Relaxed structures: Im-3m Li(110) on Pm-3m TbHg(110)

9 cells of Li(110) on 4 of TbHg(110), with [1-11] along [1-12]; the film is strained by +0.3% and +0.3% in the plane and −0.2% along its normal. The learned potential PET-MAD placed the film on the substrate, for up to three pairs of terminations. DFT then relaxed up to 6 Å on each side of the interface, with the rest of the substrate held and the rest of the film rigid, and the same atoms of each slab alone.

The interface (Hg20Li45Tb20), relaxed in r2SCAN+rVV10:
85
Lattice="7.3893 5.225 0 -7.3893 5.225 0 0 0 35.84" pbc="T T F"
Hg -1.853 2.604 6.668
Hg 1.842 2.604 6.668
Tb -3.698 5.214 6.694
Tb -0.003 5.214 6.694
Tb 3.691 5.214 6.694
Hg -1.853 7.829 6.668
Hg 1.842 7.829 6.668
Tb -0.003 10.439 6.694
Tb 0.003 2.603 9.298
Hg -5.544 5.221 9.271
Hg -1.85 5.221 9.271
Hg 1.845 5.221 9.271
Hg 5.54 5.221 9.271
Tb -3.692 7.827 9.298
Tb 0.002 7.827 9.298
Tb 3.697 7.827 9.298
Tb 0 0 11.906
Hg -1.847 2.612 11.906
Hg 1.847 2.612 11.906
Tb -3.695 5.225 11.906
Tb 0 5.225 11.906
Tb 3.695 5.225 11.906
Hg -1.847 7.838 11.906
Hg 1.847 7.838 11.906
Tb 0.015 2.617 14.476
Tb 3.688 2.613 14.497
Hg -5.541 5.23 14.473
Hg -1.853 5.229 14.462
Hg 1.841 5.232 14.459
Hg 5.553 5.24 14.457
Tb 0.007 7.852 14.502
Tb 3.668 7.851 14.48
Hg -1.862 2.607 16.979
Tb -0.017 5.238 17.005
Tb 3.711 5.224 16.979
Tb -7.348 5.253 17.047
Tb -3.713 5.25 17.049
Hg -1.82 7.854 17.066
Hg 1.83 2.708 17.17
Hg 1.857 7.803 17.195
Li 3.995 2.94 19.328
Li 3.946 7.466 19.285
Li -0.174 7.633 19.333
Li -0.668 3.057 19.389
Li 1.617 1.587 19.707
Li -5.357 4.099 19.736
Li 1.806 5.155 19.753
Li 5.938 5.197 19.849
Li -2.252 5.495 19.872
Li -0.542 5.094 22.043
Li 1.655 7.062 22.034
Li -1.838 7.908 22.032
Li -0.285 2.061 22.148
Li -3.146 3.421 22.058
Li 2.298 3.644 22.122
Li 4.443 5.621 22.084
Li -4.253 6.044 22.096
Li 0.5 9.787 22.1
Li 1.517 1.603 24.52
Li -1.767 2.765 24.52
Li 3.98 3.345 24.52
Li -5.051 3.926 24.52
Li 0.696 4.506 24.52
Li 6.443 5.087 24.52
Li -2.588 5.667 24.52
Li 3.159 6.248 24.52
Li -0.125 7.409 24.52
Li -0.13 2.176 26.932
Li -3.414 3.337 26.932
Li 2.333 3.918 26.932
Li -0.951 5.079 26.932
Li 4.797 5.659 26.932
Li -4.235 6.24 26.932
Li 1.512 6.821 26.932
Li -1.772 7.982 26.932
Li 0.691 9.723 26.932
Li 1.508 1.604 29.291
Li -1.776 2.765 29.291
Li 3.971 3.345 29.291
Li -5.06 3.926 29.291
Li 0.687 4.507 29.291
Li 6.434 5.087 29.291
Li -2.597 5.668 29.291
Li 3.15 6.248 29.291
Li -0.134 7.409 29.291

The strained slab of Im-3m Li(110) alone (Li45), relaxed in r2SCAN+rVV10:
45
Lattice="7.3893 5.225 0 -7.3893 5.225 0 0 0 23.04" pbc="T T F"
Li 1.522 1.63 6.752
Li -1.762 2.791 6.752
Li 3.985 3.372 6.752
Li -5.046 3.953 6.752
Li 0.701 4.533 6.752
Li 6.448 5.114 6.752
Li -2.583 5.694 6.752
Li 3.164 6.275 6.752
Li -0.12 7.436 6.752
Li -0.114 2.205 9.109
Li -3.398 3.366 9.109
Li 2.349 3.947 9.109
Li -0.935 5.108 9.109
Li 4.812 5.689 9.109
Li -4.22 6.269 9.109
Li 1.528 6.85 9.109
Li -1.756 8.011 9.109
Li 0.707 9.752 9.109
Li 1.531 1.629 11.517
Li -1.753 2.79 11.517
Li 3.994 3.371 11.517
Li -5.037 3.951 11.517
Li 0.71 4.532 11.517
Li 6.457 5.112 11.517
Li -2.574 5.693 11.517
Li 3.173 6.273 11.517
Li -0.111 7.435 11.517
Li -0.115 2.202 13.929
Li -3.399 3.363 13.929
Li 2.348 3.943 13.929
Li -0.936 5.104 13.929
Li 4.811 5.685 13.929
Li -4.221 6.266 13.929
Li 1.527 6.846 13.929
Li -1.757 8.007 13.929
Li 0.706 9.749 13.929
Li 1.522 1.629 16.288
Li -1.762 2.79 16.288
Li 3.985 3.371 16.288
Li -5.046 3.951 16.288
Li 0.701 4.532 16.288
Li 6.448 5.113 16.288
Li -2.583 5.693 16.288
Li 3.164 6.274 16.288
Li -0.12 7.435 16.288
